Relaxed structures: P3221 SiO2(10-10) on Fm-3m HfO2(110)

2 cells of SiO2(10-10) on 3 of HfO2(110), with [1-210] along [001]; the film is strained by +3.4% and −0.7% in the plane and −0.4% along its normal. The learned potential PET-MAD placed the film on the substrate, for up to three pairs of terminations. DFT then relaxed up to 6 Å on each side of the interface, with the rest of the substrate held and the rest of the film rigid, and the same atoms of each slab alone.

The strained slab of P3221 SiO2(10-10) alone (60 O and 30 Si atoms), relaxed in r2SCAN+rVV10:
90
Lattice="0 5.0379 0 -10.6871 0 0 0 0 34.56" pbc="T T F"
O -2.814 1.528 6.625
O -6.967 0.213 7.416
O -9.46 1.733 7.363
O -4.839 3.22 7.476
Si -3.746 1.93 7.756
Si -8.376 0.658 7.998
Si -5.587 4.478 8.106
O -4.723 0.725 8.443
O -9.127 4.332 8.421
Si -9.691 2.84 8.556
O -2.965 2.329 9.21
O -8.289 1.866 9.338
O -0.38 3.025 9.323
O -6.344 3.784 9.42
Si -1.728 2.469 10.171
Si -7.013 2.615 10.243
O -0.915 1.194 10.813
O -6.104 1.43 10.811
O -7.829 3.333 11.408
O -2.367 3.287 11.462
O -10.107 4.433 11.94
O -4.785 4.426 11.934
Si -0.122 0.836 12.168
Si -5.435 0.853 12.176
Si -9.019 3.364 12.475
Si -3.676 3.364 12.475
O -9.66 1.898 12.705
O -4.316 1.898 12.705
O -6.622 0.756 13.27
O -1.279 0.756 13.27
O -8.407 3.904 13.867
O -3.063 3.904 13.867
Si -7.225 4.852 14.431
Si -1.881 4.852 14.431
O -6.043 3.903 14.994
O -0.7 3.903 14.994
O -7.826 0.757 15.592
O -2.482 0.757 15.592
O -10.135 1.898 16.157
O -4.791 1.898 16.157
Si -5.431 3.364 16.385
Si -0.087 3.364 16.385
Si -9.019 0.845 16.68
Si -3.676 0.845 16.68
O -9.66 4.417 16.91
O -4.316 4.417 16.91
O -6.622 3.275 17.475
O -1.279 3.275 17.475
O -8.407 1.385 18.072
O -3.063 1.385 18.072
Si -7.225 2.333 18.635
Si -1.881 2.333 18.635
O -6.043 1.385 19.199
O -0.7 1.385 19.199
O -7.826 3.276 19.797
O -2.482 3.276 19.797
O -10.135 4.417 20.362
O -4.791 4.417 20.362
Si -5.431 0.845 20.59
Si -0.087 0.845 20.59
Si -9.019 3.364 20.885
Si -3.676 3.364 20.885
O -9.66 1.898 21.114
O -4.316 1.898 21.114
O -6.622 0.756 21.68
O -1.279 0.756 21.68
O -8.4 3.898 22.279
O -3.057 3.898 22.279
Si -7.212 4.84 22.835
Si -1.869 4.84 22.835
O -6.02 3.902 23.4
O -0.676 3.902 23.4
O -7.789 0.733 24.018
O -2.445 0.733 24.018
O -10.015 1.996 24.604
O -4.671 1.996 24.604
Si -5.397 3.421 24.806
Si -0.054 3.421 24.806
Si -8.961 0.889 25.121
Si -3.617 0.889 25.121
O -9.708 4.523 25.36
O -4.364 4.523 25.36
O -6.617 3.224 25.868
O -1.273 3.224 25.868
O -8.278 1.345 26.515
O -2.935 1.345 26.515
Si -6.903 2.048 26.943
Si -1.56 2.048 26.943
O -5.982 1.619 28.056
O -0.639 1.619 28.056

The interface (33 Hf, 126 O and 30 Si atoms), relaxed in r2SCAN+rVV10:
189
Lattice="0 5.0379 0 -10.6871 0 0 0 0 53.76" pbc="T T F"
O -8.905 1.212 7.13
O -5.343 1.212 7.13
O -1.781 1.212 7.13
O -8.905 3.824 7.127
O -5.343 3.824 7.127
O -1.781 3.824 7.127
Hf -7.124 5.034 7.385
Hf -3.561 5.034 7.385
Hf 0.001 5.034 7.385
Hf -8.904 2.517 8.783
Hf -5.342 2.517 8.783
Hf -1.779 2.517 8.783
O -10.686 1.262 8.955
O -7.124 1.262 8.955
O -3.561 1.262 8.955
O -10.685 3.763 8.954
O -7.123 3.763 8.954
O -3.56 3.763 8.954
O -8.905 1.262 10.735
O -5.343 1.262 10.735
O -1.78 1.262 10.735
O -8.905 3.783 10.734
O -5.343 3.783 10.734
O -1.781 3.783 10.734
Hf -7.126 0 10.806
Hf -3.563 0 10.806
Hf -0.001 0 10.806
O -7.125 1.26 12.52
O -3.562 1.26 12.52
O 0 1.26 12.52
Hf -8.906 2.519 12.52
Hf -5.343 2.519 12.52
Hf -1.781 2.519 12.52
O -7.125 3.779 12.52
O -3.562 3.779 12.52
O 0 3.779 12.52
Hf -7.125 0 14.301
Hf -3.562 0 14.301
Hf 0 0 14.301
O -8.906 1.26 14.301
O -5.343 1.26 14.301
O -1.781 1.26 14.301
O -8.906 3.779 14.301
O -5.343 3.779 14.301
O -1.781 3.779 14.301
O -7.125 1.26 16.082
O -3.562 1.26 16.082
O 0 1.26 16.082
Hf -8.906 2.519 16.082
Hf -5.343 2.519 16.082
Hf -1.781 2.519 16.082
O -7.125 3.779 16.082
O -3.562 3.779 16.082
O 0 3.779 16.082
Hf -7.125 0 17.864
Hf -3.562 0 17.864
Hf 0 0 17.864
O -8.906 1.26 17.864
O -5.343 1.26 17.864
O -1.781 1.26 17.864
O -8.906 3.779 17.864
O -5.343 3.779 17.864
O -1.781 3.779 17.864
O -7.125 1.26 19.645
O -3.562 1.26 19.645
O 0 1.26 19.645
Hf -8.906 2.519 19.645
Hf -5.343 2.519 19.645
Hf -1.781 2.519 19.645
O -7.125 3.779 19.645
O -3.562 3.779 19.645
O 0 3.779 19.645
Hf -7.085 0.029 21.403
Hf -3.569 0.039 21.424
O -8.854 3.944 21.429
O -1.838 3.943 21.408
O -5.329 3.982 21.351
Hf -0.011 5.031 21.356
O -5.351 1.442 21.458
O -9.146 1.475 21.532
O -1.544 1.476 21.561
O -7.269 1.185 23.127
O -3.431 1.181 23.148
O -0.024 3.904 23.14
O -7.038 3.713 23.155
O -3.621 3.692 23.189
Hf -5.328 2.528 23.293
Hf -8.889 2.683 23.299
Hf -1.806 2.664 23.382
O -10.67 1.579 23.971
Hf -6.976 0.022 24.817
O -5.365 1.267 24.807
O -8.883 4.206 24.779
O -1.765 4.212 24.928
Hf -3.729 5.024 24.892
O -5.391 3.817 25.042
Hf -10.661 0.003 25.125
O -8.159 1.834 25.324
O -2.511 1.835 25.349
O -3.804 0.305 26.876
O -9.734 0.5 26.858
Si -8.482 1.484 26.87
Si -2.786 1.537 26.935
O -7.077 0.626 27.198
O -1.358 0.98 27.46
O -8.707 2.668 27.945
O -3.317 2.737 27.872
O -5.653 3.889 28.457
Si -6.307 0.298 28.631
O -0.299 3.831 28.625
Si -0.832 0.311 28.833
Si -4.521 2.857 28.95
O -5.267 1.428 29.112
Si -9.847 2.791 29.119
O -10.438 1.33 29.48
O -7.475 0.233 29.756
O -2.117 0.232 29.816
O -3.896 3.364 30.359
O -9.178 3.359 30.459
Si -8.01 4.345 30.964
Si -2.717 4.306 30.956
O -6.811 3.416 31.521
O -1.527 3.366 31.526
O -8.624 0.241 32.122
O -3.28 0.241 32.122
O -5.59 1.381 32.686
O -0.246 1.381 32.686
Si -6.229 2.848 32.915
Si -0.886 2.848 32.915
Si -9.818 0.329 33.21
Si -4.474 0.329 33.21
O -10.458 3.901 33.439
O -5.115 3.901 33.439
O -7.421 2.759 34.004
O -2.077 2.759 34.004
O -9.205 0.868 34.601
O -3.862 0.868 34.601
Si -8.023 1.816 35.165
Si -2.68 1.816 35.165
O -6.841 0.868 35.728
O -1.498 0.868 35.728
O -8.624 2.76 36.326
O -3.28 2.76 36.326
O -5.59 3.9 36.891
O -0.246 3.9 36.891
Si -6.229 0.329 37.12
Si -0.886 0.329 37.12
Si -9.818 2.848 37.414
Si -4.474 2.848 37.414
O -10.458 1.382 37.644
O -5.115 1.382 37.644
O -7.421 0.239 38.209
O -2.077 0.239 38.209
O -9.205 3.387 38.806
O -3.862 3.387 38.806
Si -8.023 4.335 39.37
Si -2.68 4.335 39.37
O -6.841 3.387 39.933
O -1.498 3.387 39.933
O -8.624 0.241 40.531
O -3.28 0.241 40.531
O -5.59 1.381 41.096
O -0.246 1.381 41.096
Si -6.229 2.848 41.324
Si -0.886 2.848 41.324
Si -9.81 0.327 41.621
Si -4.467 0.327 41.621
O -10.471 3.906 41.867
O -5.127 3.906 41.867
O -7.449 2.781 42.393
O -2.105 2.781 42.393
O -9.139 0.821 43.003
O -3.795 0.821 43.003
Si -8.014 1.828 43.569
Si -2.67 1.828 43.569
O -6.743 1.117 44.237
O -1.399 1.117 44.237
O -8.78 2.784 44.66
O -3.437 2.784 44.66
O -10.595 4.492 45.521
O -5.251 4.492 45.521
Si -10.026 3.051 45.578
Si -4.682 3.051 45.578
Si -6.439 0.607 45.801
Si -1.096 0.607 45.801
O -5.448 1.9 46.315
O -0.104 1.9 46.315
O -7.664 0.179 46.612
O -2.32 0.179 46.612

The strained slab of P3221 SiO2(10-10) alone (60 O and 30 Si atoms), relaxed in r2SCAN+rVV10:
90
Lattice="0 5.0379 0 -10.6871 0 0 0 0 34.56" pbc="T T F"
O -9.468 0.939 7.107
O -4.128 0.92 7.121
Si -8.41 1.458 8.049
Si -3.067 1.452 8.053
O -6.991 0.805 8.398
O -1.644 0.806 8.399
O -8.624 2.693 9.077
O -3.282 2.691 9.076
O -5.556 3.976 9.565
O -0.212 3.974 9.567
Si -6.291 0.349 9.781
Si -0.946 0.348 9.783
Si -9.862 2.881 10.119
Si -4.52 2.881 10.118
O -10.58 1.45 10.318
O -5.24 1.452 10.317
O -7.47 0.193 10.887
O -2.126 0.194 10.887
O -9.248 3.366 11.531
O -3.904 3.367 11.529
Si -8.046 4.304 12.074
Si -2.703 4.304 12.074
O -6.859 3.363 12.636
O -1.516 3.362 12.636
O -8.634 0.22 13.235
O -3.291 0.22 13.235
O -5.6 1.36 13.8
O -0.257 1.36 13.8
Si -6.24 2.827 14.028
Si -0.896 2.827 14.028
Si -9.828 0.308 14.323
Si -4.484 0.308 14.323
O -10.469 3.88 14.553
O -5.125 3.88 14.553
O -7.431 2.738 15.118
O -2.088 2.738 15.118
O -9.216 0.847 15.715
O -3.872 0.847 15.715
Si -8.034 1.795 16.278
Si -2.69 1.795 16.278
O -6.852 0.847 16.842
O -1.508 0.847 16.842
O -8.634 2.739 17.44
O -3.291 2.739 17.44
O -5.6 3.879 18.005
O -0.257 3.879 18.005
Si -6.24 0.308 18.233
Si -0.896 0.308 18.233
Si -9.828 2.827 18.528
Si -4.484 2.827 18.528
O -10.469 1.361 18.757
O -5.125 1.361 18.757
O -7.431 0.219 19.323
O -2.088 0.219 19.323
O -9.216 3.366 19.919
O -3.872 3.366 19.919
Si -8.034 4.314 20.483
Si -2.69 4.314 20.483
O -6.852 3.366 21.047
O -1.508 3.366 21.047
O -8.634 0.22 21.645
O -3.291 0.22 21.645
O -5.6 1.36 22.209
O -0.257 1.36 22.209
Si -6.24 2.827 22.438
Si -0.896 2.827 22.438
Si -9.821 0.306 22.735
Si -4.477 0.306 22.735
O -10.481 3.886 22.981
O -5.137 3.886 22.981
O -7.459 2.76 23.506
O -2.115 2.76 23.506
O -9.149 0.8 24.116
O -3.805 0.8 24.116
Si -8.024 1.807 24.683
Si -2.68 1.807 24.683
O -6.753 1.097 25.351
O -1.41 1.097 25.351
O -8.79 2.763 25.773
O -3.447 2.763 25.773
O -10.605 4.471 26.635
O -5.262 4.471 26.635
Si -10.036 3.03 26.691
Si -4.692 3.03 26.691
Si -6.45 0.586 26.915
Si -1.106 0.586 26.915
O -5.458 1.879 27.428
O -0.114 1.879 27.428
O -7.674 0.158 27.726
O -2.331 0.158 27.726
